Relaxed point defects in AlSi29NC29 (P31m)

Each is one defect in a periodic cell, named by the atoms that it adds and removes. Nearby atoms may have rearranged, and its site needn't be the most stable one. Unless it was free, the lattice is the bulk crystal's, which may come from another functional.

Si in place of one Al atom (Al6C203N7Si204, charge +1), relaxed in r2SCAN:
420
Lattice="10.661 9.2327 0 13.3263 -4.6164 0 5.3305 0 -25.2347" pbc="T T T"
C 15.99 -3.078 -23.354
C 13.328 -1.543 -23.352
C 18.658 -1.54 -23.353
C 7.992 1.539 -23.352
C 13.327 1.54 -23.352
C 18.656 1.538 -23.352
C 23.986 1.537 -23.354
C 10.663 3.08 -23.352
C 15.991 3.075 -23.353
C 21.321 3.078 -23.353
C 26.652 3.077 -23.354
C 15.991 6.155 -23.354
C 21.322 6.152 -23.352
C 18.653 7.694 -23.352
N 5.329 0 -23.254
N 10.661 0 -23.342
N 15.993 -0.002 -23.254
N 21.321 0.001 -23.254
N 13.327 4.616 -23.255
N 18.655 4.615 -23.254
N 23.987 4.614 -23.254
Si 17.766 -3.075 -22.716
Si 9.764 -1.552 -22.724
Si 15.108 -1.54 -22.715
Si 20.43 -1.534 -22.715
Si 7.102 0 -22.714
Si 12.454 -0.001 -22.724
Si 17.771 0 -22.715
Si 23.097 0.005 -22.715
Si 15.108 1.539 -22.715
Si 20.43 1.541 -22.716
Si 9.763 1.554 -22.723
Si 12.441 3.082 -22.714
Si 17.767 3.075 -22.715
Si 23.097 3.076 -22.716
Si 15.105 4.616 -22.716
Si 20.431 4.611 -22.715
Si 25.766 4.615 -22.716
Si 12.436 6.157 -22.716
Si 17.763 6.152 -22.715
Si 23.1 6.15 -22.713
Si 15.101 7.693 -22.716
C 17.771 -3.082 -20.831
C 9.779 -1.526 -20.842
C 15.104 -1.532 -20.831
C 20.438 -1.533 -20.831
C 7.1 0.001 -20.832
C 12.425 0.001 -20.842
C 17.762 0.001 -20.831
C 9.779 1.528 -20.842
C 15.105 1.533 -20.832
C 20.437 1.534 -20.831
C 12.442 3.085 -20.832
C 17.771 3.085 -20.83
C 23.102 3.083 -20.831
C 9.766 4.616 -20.831
C 15.097 4.618 -20.831
C 20.427 4.619 -20.831
C 25.757 4.617 -20.831
C 23.102 6.149 -20.832
C 12.441 6.15 -20.831
C 17.773 6.152 -20.831
C 15.106 7.701 -20.831
Si 15.991 -3.078 -20.195
Si 13.325 -1.54 -20.196
Si 18.656 -1.539 -20.194
Si 5.328 0.001 -20.183
Si 10.661 0.001 -20.184
Si 15.992 0 -20.183
Si 21.322 0.001 -20.183
Si 7.995 1.538 -20.196
Si 13.326 1.54 -20.197
Si 18.657 1.539 -20.194
Si 23.988 1.539 -20.195
Si 10.663 3.078 -20.197
Si 15.991 3.078 -20.194
Si 21.322 3.078 -20.194
Si 13.327 4.618 -20.183
Si 18.656 4.617 -20.183
Si 23.988 4.615 -20.183
Si 15.991 6.156 -20.195
Si 21.323 6.156 -20.196
Si 13.326 7.694 -20.195
Si 18.656 7.696 -20.196
C 15.991 -3.078 -18.306
C 13.325 -1.538 -18.308
C 18.657 -1.539 -18.306
C 5.33 0 -18.3
C 10.66 0 -18.302
C 15.992 -0.001 -18.301
C 21.321 0 -18.3
C 7.997 1.539 -18.308
C 13.325 1.537 -18.309
C 18.656 1.539 -18.306
C 23.987 1.538 -18.306
C 10.66 3.076 -18.309
C 15.991 3.077 -18.306
C 21.321 3.078 -18.306
C 13.326 4.616 -18.301
C 18.656 4.616 -18.3
C 23.987 4.616 -18.301
C 15.991 6.155 -18.306
C 21.321 6.156 -18.308
C 13.326 7.694 -18.306
C 18.657 7.694 -18.308
Si 17.768 -3.076 -17.666
Si 9.771 -1.54 -17.667
Si 15.102 -1.539 -17.667
Si 20.433 -1.539 -17.667
Si 7.108 0 -17.667
Si 12.438 0 -17.667
Si 17.769 0 -17.666
Si 9.772 1.54 -17.667
Si 15.103 1.539 -17.667
Si 20.433 1.54 -17.666
Si 12.437 3.077 -17.668
Si 17.767 3.077 -17.666
Si 23.098 3.077 -17.667
Si 9.772 4.617 -17.667
Si 15.103 4.616 -17.667
Si 20.433 4.617 -17.667
Si 25.764 4.617 -17.666
Si 12.437 6.156 -17.667
Si 17.768 6.155 -17.667
Si 23.098 6.156 -17.668
Si 15.102 7.693 -17.667
C 12.437 -3.076 -15.78
C 17.768 -3.076 -15.779
C 9.772 -1.538 -15.779
C 15.102 -1.539 -15.779
C 7.108 0.001 -15.779
C 12.438 0.001 -15.779
C 17.769 0.001 -15.779
C 9.772 1.54 -15.779
C 15.102 1.54 -15.779
C 20.433 1.54 -15.779
C 7.107 3.078 -15.779
C 12.437 3.078 -15.78
C 17.768 3.078 -15.779
C 23.099 3.078 -15.779
C 9.773 4.617 -15.779
C 15.103 4.617 -15.779
C 20.434 4.618 -15.779
C 25.765 4.617 -15.779
C 12.438 6.156 -15.779
C 17.768 6.157 -15.779
C 15.103 7.694 -15.779
Si 15.991 -3.077 -15.142
Si 7.995 -1.538 -15.142
Si 13.326 -1.538 -15.142
Si 18.657 -1.538 -15.142
Si 5.33 0.001 -15.143
Si 10.661 0 -15.142
Si 15.991 0 -15.143
Si 21.322 0.001 -15.143
Si 7.996 1.539 -15.142
Si 13.326 1.539 -15.142
Si 18.657 1.539 -15.142
Si 10.661 3.078 -15.142
Si 15.991 3.078 -15.142
Si 21.322 3.078 -15.142
Si 13.326 4.617 -15.143
Si 18.657 4.617 -15.143
Si 23.987 4.617 -15.143
Si 10.661 6.156 -15.142
Si 15.991 6.156 -15.142
Si 21.322 6.155 -15.142
Si 13.326 7.694 -15.142
C 15.991 -3.078 -13.253
C 7.995 -1.539 -13.253
C 13.325 -1.539 -13.254
C 18.656 -1.539 -13.253
C 5.33 0 -13.254
C 10.66 0 -13.253
C 15.991 -0.001 -13.254
C 21.321 0 -13.254
C 7.995 1.539 -13.253
C 13.326 1.538 -13.254
C 18.656 1.538 -13.254
C 10.66 3.077 -13.254
C 15.991 3.077 -13.254
C 21.321 3.077 -13.254
C 13.326 4.616 -13.254
C 18.656 4.616 -13.254
C 23.987 4.616 -13.254
C 10.66 6.155 -13.254
C 15.991 6.155 -13.253
C 21.321 6.155 -13.254
C 13.326 7.694 -13.253
Si 12.437 -3.078 -12.619
Si 9.772 -1.539 -12.618
Si 15.102 -1.539 -12.619
Si 7.107 0 -12.619
Si 12.437 0 -12.618
Si 17.768 0 -12.619
Si 4.441 1.539 -12.619
Si 9.772 1.539 -12.618
Si 15.103 1.539 -12.619
Si 20.433 1.539 -12.619
Si 7.107 3.078 -12.618
Si 12.437 3.078 -12.619
Si 17.768 3.077 -12.619
Si 23.098 3.077 -12.619
Si 9.772 4.616 -12.619
Si 15.102 4.616 -12.619
Si 20.433 4.616 -12.619
Si 25.763 4.616 -12.618
Si 12.437 6.155 -12.619
Si 17.768 6.155 -12.618
Si 15.102 7.694 -12.619
C 12.438 -3.077 -10.729
C 9.772 -1.538 -10.728
C 15.103 -1.538 -10.729
C 7.107 0.001 -10.728
C 12.437 0.001 -10.728
C 17.768 0.001 -10.729
C 4.442 1.54 -10.728
C 9.772 1.54 -10.728
C 15.103 1.54 -10.728
C 20.433 1.54 -10.729
C 7.107 3.078 -10.728
C 12.438 3.078 -10.729
C 17.768 3.079 -10.729
C 23.099 3.078 -10.729
C 9.772 4.617 -10.729
C 15.103 4.617 -10.729
C 20.433 4.617 -10.729
C 25.764 4.617 -10.728
C 12.438 6.156 -10.729
C 17.768 6.156 -10.728
C 15.103 7.694 -10.728
Si 15.991 -3.077 -10.094
Si 7.996 -1.539 -10.094
Si 13.326 -1.539 -10.094
Si 18.657 -1.538 -10.094
Si 5.33 0 -10.097
Si 10.661 0.001 -10.095
Si 15.991 0 -10.096
Si 7.996 1.539 -10.094
Si 13.326 1.539 -10.094
Si 18.657 1.539 -10.095
Si 10.661 3.078 -10.094
Si 15.991 3.078 -10.095
Si 21.322 3.078 -10.095
Si 7.996 4.617 -10.095
Si 13.326 4.617 -10.095
Si 18.657 4.617 -10.095
Si 23.987 4.617 -10.095
Si 10.661 6.156 -10.095
Si 15.991 6.155 -10.094
Si 21.322 6.155 -10.094
Si 13.326 7.694 -10.095
C 10.66 -3.078 -8.203
C 15.991 -3.078 -8.202
C 7.995 -1.539 -8.202
C 13.325 -1.539 -8.203
C 5.33 0 -8.206
C 10.66 -0.001 -8.204
C 15.991 0 -8.205
C 7.995 1.538 -8.202
C 13.326 1.538 -8.203
C 18.656 1.539 -8.203
C 5.33 3.077 -8.202
C 10.661 3.077 -8.203
C 15.991 3.077 -8.203
C 21.321 3.077 -8.203
C 7.995 4.615 -8.204
C 13.325 4.616 -8.205
C 18.656 4.616 -8.204
C 23.987 4.616 -8.204
C 10.66 6.155 -8.203
C 15.991 6.155 -8.202
C 13.326 7.694 -8.203
Si 12.438 -3.079 -7.571
Si 9.773 -1.538 -7.571
Si 15.103 -1.538 -7.571
Si 1.775 0 -7.57
Si 7.106 0 -7.573
Si 12.436 0 -7.57
Si 17.766 0.001 -7.571
Si 4.442 1.538 -7.573
Si 9.773 1.538 -7.571
Si 15.103 1.538 -7.571
Si 20.433 1.538 -7.571
Si 7.107 3.079 -7.57
Si 12.438 3.078 -7.571
Si 17.768 3.079 -7.571
Si 23.099 3.079 -7.571
Si 9.771 4.616 -7.571
Si 15.101 4.616 -7.571
Si 20.432 4.616 -7.571
Si 12.437 6.154 -7.571
Si 17.768 6.154 -7.57
Si 15.103 7.695 -7.573
C 12.438 -3.078 -5.679
C 9.772 -1.536 -5.678
C 15.104 -1.537 -5.678
C 1.776 0.001 -5.676
C 7.106 0.001 -5.68
C 12.436 0.001 -5.679
C 17.767 0 -5.678
C 4.443 1.539 -5.68
C 9.773 1.538 -5.678
C 15.104 1.538 -5.679
C 20.434 1.538 -5.679
C 7.108 3.079 -5.676
C 12.438 3.08 -5.679
C 17.769 3.079 -5.679
C 23.1 3.08 -5.679
C 9.771 4.617 -5.679
C 15.101 4.617 -5.678
C 20.431 4.617 -5.679
C 12.439 6.155 -5.678
C 17.768 6.155 -5.676
C 15.103 7.696 -5.68
Si 10.66 -3.078 -5.051
Si 15.992 -3.076 -5.051
Si 7.996 -1.538 -5.051
Si 13.326 -1.539 -5.05
Si 5.33 0 -5.054
Si 7.996 1.538 -5.051
Si 13.326 1.539 -5.05
Si 18.657 1.539 -5.051
Si 5.33 3.078 -5.051
Si 10.661 3.078 -5.05
Si 15.991 3.078 -5.051
Si 21.322 3.078 -5.051
Si 10.661 6.156 -5.051
Si 15.99 6.155 -5.051
Si 13.326 7.694 -5.052
Si 10.662 0 -5.039
Si 15.991 0.001 -5.039
Si 7.996 4.617 -5.039
Si 13.325 4.616 -5.039
Si 18.657 4.616 -5.039
Si 23.986 4.617 -5.04
C 10.659 -3.077 -3.164
C 7.992 -1.537 -3.158
C 13.328 -1.54 -3.164
C 2.669 1.538 -3.158
C 7.993 1.535 -3.158
C 13.326 1.538 -3.165
C 18.656 1.536 -3.164
C 5.33 3.073 -3.158
C 10.659 3.076 -3.164
C 15.99 3.079 -3.164
C 21.321 3.077 -3.165
C 10.663 6.156 -3.164
C 15.989 6.159 -3.158
C 13.329 7.695 -3.158
C 5.33 -0.001 -3.149
C 10.661 -0.001 -3.137
C 15.991 0.001 -3.137
C 7.996 4.616 -3.137
C 13.325 4.615 -3.137
C 18.656 4.615 -3.136
C 23.986 4.617 -3.137
Si 12.43 -3.065 -2.519
Si 9.766 -1.548 -2.52
Si 15.098 -1.547 -2.52
Si 1.784 0.001 -2.519
Si 7.109 -0.001 -2.538
Si 12.452 -0.001 -2.519
Si 17.778 0 -2.52
Si 4.441 1.541 -2.538
Si 9.767 1.547 -2.52
Si 20.427 1.55 -2.518
Si 15.095 1.551 -2.519
Si 7.104 3.07 -2.519
Si 12.43 3.065 -2.519
Si 17.761 3.065 -2.519
Si 9.787 4.617 -2.519
Si 15.112 4.616 -2.521
Si 20.446 4.616 -2.518
Si 12.432 6.164 -2.52
Si 17.763 6.161 -2.519
Si 9.765 7.683 -2.518
Si 15.101 7.692 -2.538
C 12.394 -3.003 -0.638
C 9.716 -1.596 -0.639
C 15.081 -1.613 -0.639
C 1.854 0.002 -0.638
C 7.101 0 -0.609
C 12.524 -0.002 -0.638
C 17.846 -0.019 -0.639
C 4.446 1.534 -0.609
C 9.718 1.596 -0.639
C 15.063 1.615 -0.638
C 20.392 1.607 -0.638
C 7.07 3.01 -0.638
C 12.392 3.005 -0.638
C 17.726 3.003 -0.638
C 9.859 4.618 -0.638
C 15.179 4.636 -0.639
C 20.514 4.619 -0.638
C 12.416 6.233 -0.639
C 17.728 6.222 -0.637
C 9.734 7.624 -0.638
C 15.106 7.701 -0.609
Si 10.655 -3.072 -0.067
Si 7.988 -1.551 -0.056
Si 13.333 -1.541 -0.067
Si 5.33 0.001 -0.084
Al 10.665 -0.001 -0.076
Al 15.99 0.005 -0.076
Si 2.659 1.529 -0.056
Si 7.989 1.549 -0.056
Si 13.326 1.539 -0.066
Si 18.655 1.531 -0.067
Si 5.345 3.078 -0.056
Si 10.656 3.073 -0.067
Si 15.99 3.085 -0.067
Si 21.322 3.078 -0.068
Al 8.002 4.623 -0.078
Al 13.323 4.613 -0.076
Al 18.659 4.608 -0.078
Al 23.979 4.619 -0.078
Si 10.669 6.158 -0.067
Si 16.003 6.156 -0.056
Si 13.319 7.707 -0.056

C in place of one N atom (Al7C204N6Si203, charge -1), relaxed in r2SCAN:
420
Lattice="10.661 9.2327 0 13.3263 -4.6164 0 5.3305 0 -25.2347" pbc="T T T"
C 15.975 -3.065 -23.342
C 13.32 -1.535 -23.343
C 18.652 -1.518 -23.342
C 5.331 -0.001 -23.257
C 8.015 1.546 -23.342
C 13.326 1.538 -23.343
C 18.655 1.546 -23.343
C 23.981 1.533 -23.343
C 10.668 3.08 -23.343
C 15.991 3.069 -23.343
C 21.323 3.077 -23.343
C 26.637 3.062 -23.342
C 15.988 6.134 -23.342
C 21.329 6.152 -23.343
C 18.678 7.687 -23.342
N 10.662 0.002 -23.244
N 15.989 -0.001 -23.244
N 21.321 0.002 -23.245
N 13.328 4.614 -23.244
N 18.659 4.616 -23.245
N 23.987 4.614 -23.245
Si 17.775 -3.09 -22.716
Si 9.775 -1.543 -22.711
Si 15.098 -1.542 -22.711
Si 20.428 -1.547 -22.715
Si 7.093 0 -22.716
Si 12.435 0 -22.711
Si 17.772 0.003 -22.711
Si 23.096 -0.003 -22.712
Si 9.772 1.545 -22.711
Si 15.103 1.536 -22.711
Si 20.431 1.539 -22.712
Si 12.44 3.08 -22.711
Si 17.768 3.081 -22.712
Si 23.1 3.076 -22.712
Si 15.109 4.612 -22.711
Si 20.435 4.617 -22.712
Si 25.775 4.615 -22.715
Si 12.433 6.156 -22.711
Si 17.764 6.165 -22.715
Si 23.102 6.154 -22.712
Si 15.111 7.706 -22.716
C 17.764 -3.068 -20.806
C 9.781 -1.533 -20.82
C 15.103 -1.531 -20.82
C 20.435 -1.534 -20.821
C 7.118 0.001 -20.806
C 12.43 0.002 -20.821
C 17.761 0.005 -20.82
C 9.779 1.536 -20.82
C 15.106 1.532 -20.821
C 20.436 1.535 -20.823
C 12.443 3.085 -20.821
C 17.772 3.087 -20.822
C 23.103 3.083 -20.823
C 9.764 4.616 -20.822
C 15.098 4.614 -20.82
C 20.428 4.618 -20.823
C 25.761 4.616 -20.821
C 12.439 6.147 -20.82
C 23.105 6.149 -20.822
C 17.772 6.154 -20.821
C 15.099 7.686 -20.806
Si 15.995 -3.075 -20.189
Si 13.326 -1.537 -20.191
Si 18.653 -1.54 -20.189
Si 5.331 0.001 -20.196
Si 10.66 0.002 -20.179
Si 15.992 -0.001 -20.179
Si 21.319 -0.003 -20.182
Si 7.996 1.536 -20.189
Si 13.327 1.539 -20.191
Si 18.655 1.541 -20.192
Si 23.988 1.537 -20.191
Si 10.663 3.078 -20.191
Si 15.991 3.077 -20.191
Si 21.323 3.078 -20.192
Si 13.329 4.618 -20.179
Si 18.656 4.622 -20.182
Si 23.993 4.616 -20.182
Si 15.989 6.158 -20.189
Si 21.325 6.157 -20.191
Si 13.33 7.691 -20.188
Si 18.658 7.699 -20.188
C 15.988 -3.078 -18.294
C 13.325 -1.539 -18.298
C 18.659 -1.535 -18.293
C 5.331 0 -18.294
C 10.661 0 -18.29
C 15.991 -0.001 -18.29
C 21.322 0.001 -18.293
C 7.998 1.542 -18.293
C 13.326 1.538 -18.298
C 18.657 1.54 -18.298
C 23.986 1.538 -18.298
C 10.662 3.079 -18.298
C 15.992 3.076 -18.298
C 21.322 3.078 -18.299
C 13.327 4.616 -18.29
C 18.658 4.615 -18.293
C 23.987 4.616 -18.293
C 15.994 6.151 -18.293
C 21.323 6.154 -18.298
C 13.322 7.693 -18.293
C 18.659 7.69 -18.293
Si 17.769 -3.078 -17.667
Si 9.772 -1.54 -17.662
Si 15.102 -1.54 -17.662
Si 20.434 -1.538 -17.661
Si 7.107 0 -17.667
Si 12.438 0 -17.663
Si 17.77 0.001 -17.662
Si 9.772 1.541 -17.662
Si 15.103 1.539 -17.663
Si 20.433 1.54 -17.663
Si 12.438 3.077 -17.663
Si 17.769 3.077 -17.663
Si 23.099 3.077 -17.664
Si 9.773 4.617 -17.663
Si 15.105 4.616 -17.662
Si 20.435 4.616 -17.663
Si 25.764 4.616 -17.661
Si 12.437 6.156 -17.662
Si 17.769 6.155 -17.661
Si 23.099 6.155 -17.663
Si 15.104 7.694 -17.667
C 12.438 -3.076 -15.771
C 17.769 -3.076 -15.773
C 9.774 -1.538 -15.771
C 15.103 -1.537 -15.771
C 7.108 0.001 -15.773
C 12.439 0.001 -15.771
C 17.769 0.002 -15.77
C 9.774 1.54 -15.77
C 15.103 1.54 -15.771
C 20.434 1.54 -15.772
C 7.108 3.078 -15.77
C 12.438 3.078 -15.771
C 17.769 3.078 -15.771
C 23.099 3.078 -15.772
C 9.773 4.617 -15.771
C 15.103 4.617 -15.77
C 20.435 4.617 -15.772
C 25.765 4.617 -15.77
C 12.438 6.156 -15.771
C 17.769 6.156 -15.77
C 15.104 7.695 -15.773
Si 15.993 -3.077 -15.139
Si 7.996 -1.537 -15.138
Si 13.327 -1.538 -15.138
Si 18.657 -1.539 -15.138
Si 5.331 0.001 -15.14
Si 10.662 0.001 -15.138
Si 15.992 0.001 -15.138
Si 21.322 0 -15.138
Si 7.996 1.538 -15.138
Si 13.327 1.539 -15.137
Si 18.657 1.539 -15.138
Si 10.661 3.078 -15.137
Si 15.992 3.079 -15.137
Si 21.323 3.078 -15.138
Si 13.327 4.616 -15.138
Si 18.657 4.617 -15.138
Si 23.988 4.617 -15.138
Si 10.662 6.155 -15.138
Si 15.991 6.157 -15.138
Si 21.323 6.156 -15.138
Si 13.328 7.694 -15.139
C 15.992 -3.078 -13.248
C 7.996 -1.539 -13.247
C 13.326 -1.54 -13.247
C 18.657 -1.539 -13.247
C 5.331 -0.001 -13.249
C 10.661 0 -13.247
C 15.992 -0.001 -13.246
C 21.322 -0.001 -13.247
C 7.996 1.538 -13.247
C 13.327 1.538 -13.246
C 18.657 1.538 -13.247
C 10.661 3.077 -13.247
C 15.992 3.077 -13.247
C 21.322 3.077 -13.247
C 13.327 4.616 -13.247
C 18.657 4.616 -13.247
C 23.988 4.616 -13.247
C 10.661 6.155 -13.247
C 15.992 6.155 -13.247
C 21.322 6.155 -13.247
C 13.327 7.694 -13.248
Si 12.438 -3.078 -12.612
Si 9.772 -1.539 -12.612
Si 15.103 -1.54 -12.613
Si 7.107 0 -12.613
Si 12.438 -0.001 -12.613
Si 17.769 -0.001 -12.612
Si 4.442 1.538 -12.614
Si 9.772 1.539 -12.613
Si 15.104 1.539 -12.612
Si 20.434 1.539 -12.613
Si 7.107 3.077 -12.612
Si 12.438 3.078 -12.612
Si 17.769 3.077 -12.612
Si 23.099 3.078 -12.612
Si 9.773 4.617 -12.613
Si 15.104 4.617 -12.612
Si 20.434 4.616 -12.613
Si 25.765 4.616 -12.613
Si 12.438 6.156 -12.613
Si 17.768 6.155 -12.612
Si 15.103 7.694 -12.614
C 12.438 -3.077 -10.723
C 9.773 -1.538 -10.723
C 15.104 -1.538 -10.723
C 7.108 0.001 -10.723
C 12.438 0.001 -10.723
C 17.769 0.001 -10.722
C 4.443 1.54 -10.724
C 9.773 1.54 -10.723
C 15.104 1.54 -10.722
C 20.434 1.539 -10.723
C 7.108 3.078 -10.723
C 12.438 3.078 -10.722
C 17.769 3.079 -10.722
C 23.099 3.078 -10.723
C 9.773 4.617 -10.723
C 15.104 4.617 -10.723
C 20.434 4.617 -10.723
C 25.765 4.617 -10.723
C 12.438 6.156 -10.723
C 17.769 6.156 -10.722
C 15.104 7.694 -10.724
Si 15.992 -3.077 -10.087
Si 7.996 -1.538 -10.086
Si 13.327 -1.538 -10.087
Si 18.657 -1.539 -10.087
Si 5.331 0 -10.089
Si 10.661 0.001 -10.087
Si 15.992 0 -10.087
Si 7.996 1.539 -10.087
Si 13.327 1.539 -10.086
Si 18.657 1.539 -10.086
Si 10.662 3.078 -10.086
Si 15.992 3.078 -10.086
Si 21.322 3.078 -10.087
Si 7.996 4.616 -10.088
Si 13.327 4.617 -10.087
Si 18.657 4.617 -10.087
Si 23.988 4.617 -10.087
Si 10.662 6.155 -10.087
Si 15.992 6.156 -10.087
Si 21.323 6.156 -10.087
Si 13.327 7.694 -10.087
C 10.661 -3.078 -8.198
C 15.992 -3.078 -8.199
C 7.996 -1.539 -8.197
C 13.326 -1.539 -8.198
C 5.331 -0.001 -8.201
C 10.661 0 -8.2
C 15.992 0 -8.199
C 7.996 1.538 -8.198
C 13.327 1.538 -8.197
C 18.656 1.538 -8.197
C 5.33 3.077 -8.198
C 10.661 3.077 -8.197
C 15.992 3.077 -8.197
C 21.322 3.077 -8.198
C 7.995 4.616 -8.2
C 13.327 4.615 -8.199
C 18.656 4.616 -8.199
C 23.987 4.616 -8.2
C 10.661 6.154 -8.198
C 15.992 6.154 -8.198
C 13.327 7.693 -8.199
Si 12.438 -3.079 -7.561
Si 9.773 -1.538 -7.561
Si 15.104 -1.538 -7.562
Si 1.776 0 -7.562
Si 7.106 0 -7.561
Si 12.436 0 -7.561
Si 17.767 0 -7.56
Si 4.443 1.537 -7.562
Si 9.773 1.538 -7.561
Si 15.104 1.538 -7.56
Si 20.434 1.537 -7.561
Si 7.108 3.079 -7.561
Si 12.439 3.079 -7.56
Si 17.769 3.079 -7.56
Si 23.099 3.078 -7.561
Si 9.771 4.616 -7.561
Si 15.102 4.616 -7.56
Si 20.432 4.616 -7.562
Si 12.439 6.154 -7.562
Si 17.769 6.154 -7.56
Si 15.104 7.695 -7.562
C 12.439 -3.078 -5.675
C 9.773 -1.536 -5.674
C 15.105 -1.536 -5.676
C 1.776 0.001 -5.675
C 7.107 0 -5.674
C 12.436 0.002 -5.674
C 17.767 0.001 -5.673
C 4.444 1.538 -5.675
C 9.774 1.539 -5.673
C 15.104 1.538 -5.672
C 20.434 1.537 -5.674
C 7.108 3.079 -5.673
C 12.439 3.08 -5.673
C 17.769 3.08 -5.672
C 23.1 3.079 -5.675
C 9.771 4.616 -5.674
C 15.102 4.617 -5.673
C 20.431 4.617 -5.675
C 12.44 6.154 -5.676
C 17.77 6.154 -5.673
C 15.106 7.696 -5.675
Si 10.661 -3.077 -5.041
Si 15.992 -3.076 -5.041
Si 7.996 -1.539 -5.039
Si 13.327 -1.538 -5.041
Si 5.331 0 -5.028
Si 10.661 0.001 -5.028
Si 15.992 0 -5.027
Si 7.996 1.539 -5.04
Si 13.327 1.539 -5.038
Si 18.657 1.539 -5.038
Si 5.331 3.078 -5.039
Si 10.662 3.078 -5.039
Si 15.992 3.078 -5.038
Si 21.322 3.078 -5.041
Si 7.996 4.616 -5.028
Si 13.327 4.617 -5.027
Si 18.658 4.617 -5.027
Si 23.988 4.617 -5.029
Si 10.662 6.155 -5.041
Si 15.992 6.156 -5.039
Si 13.327 7.694 -5.041
C 10.659 -3.078 -3.162
C 7.995 -1.539 -3.158
C 13.327 -1.538 -3.162
C 2.666 1.54 -3.162
C 7.996 1.538 -3.158
C 13.326 1.539 -3.157
C 18.657 1.538 -3.157
C 5.331 3.077 -3.158
C 10.661 3.077 -3.157
C 15.991 3.077 -3.156
C 21.321 3.077 -3.162
C 10.662 6.153 -3.162
C 15.992 6.155 -3.157
C 13.327 7.693 -3.162
C 5.33 0 -3.132
C 10.661 -0.001 -3.131
C 15.991 -0.001 -3.13
C 7.996 4.616 -3.131
C 13.326 4.617 -3.13
C 18.658 4.615 -3.13
C 23.987 4.616 -3.138
Si 12.431 -3.067 -2.509
Si 9.767 -1.551 -2.508
Si 15.095 -1.552 -2.507
Si 1.789 0 -2.509
Si 7.119 0 -2.509
Si 12.451 -0.002 -2.507
Si 17.78 0 -2.508
Si 4.434 1.549 -2.508
Si 9.767 1.548 -2.508
Si 15.097 1.549 -2.508
Si 20.428 1.55 -2.507
Si 7.101 3.068 -2.509
Si 12.432 3.068 -2.508
Si 17.763 3.067 -2.508
Si 9.786 4.618 -2.508
Si 15.115 4.617 -2.508
Si 20.449 4.616 -2.507
Si 12.431 6.168 -2.507
Si 17.763 6.165 -2.508
Si 9.766 7.683 -2.509
Si 15.095 7.683 -2.508
C 12.395 -3.004 -0.647
C 9.731 -1.607 -0.632
C 15.062 -1.609 -0.631
C 1.863 0 -0.647
C 7.187 0.001 -0.632
C 12.518 0.003 -0.631
C 17.847 0 -0.631
C 4.404 1.61 -0.632
C 9.733 1.607 -0.631
C 15.064 1.608 -0.63
C 20.392 1.607 -0.631
C 7.068 3.009 -0.632
C 12.398 3.01 -0.631
C 17.729 3.009 -0.63
C 9.853 4.615 -0.632
C 15.183 4.617 -0.63
C 20.516 4.616 -0.631
C 12.398 6.226 -0.631
C 17.73 6.224 -0.631
C 9.73 7.62 -0.647
C 15.065 7.624 -0.632
Si 10.666 -3.077 -0.056
Si 7.996 -1.538 -0.059
Si 13.323 -1.542 -0.055
Al 5.329 0.001 -0.07
Al 10.662 -0.002 -0.069
Al 15.989 -0.003 -0.068
Si 2.663 1.534 -0.056
Si 7.996 1.539 -0.06
Si 13.326 1.54 -0.059
Si 18.657 1.538 -0.058
Si 5.331 3.078 -0.059
Si 10.661 3.077 -0.059
Si 15.992 3.078 -0.059
Si 21.328 3.076 -0.055
Al 7.997 4.618 -0.069
Al 13.325 4.62 -0.068
Al 18.661 4.616 -0.068
Si 10.658 6.159 -0.055
Si 15.993 6.155 -0.058
Si 13.325 7.699 -0.055
Al 23.988 4.616 -0.038
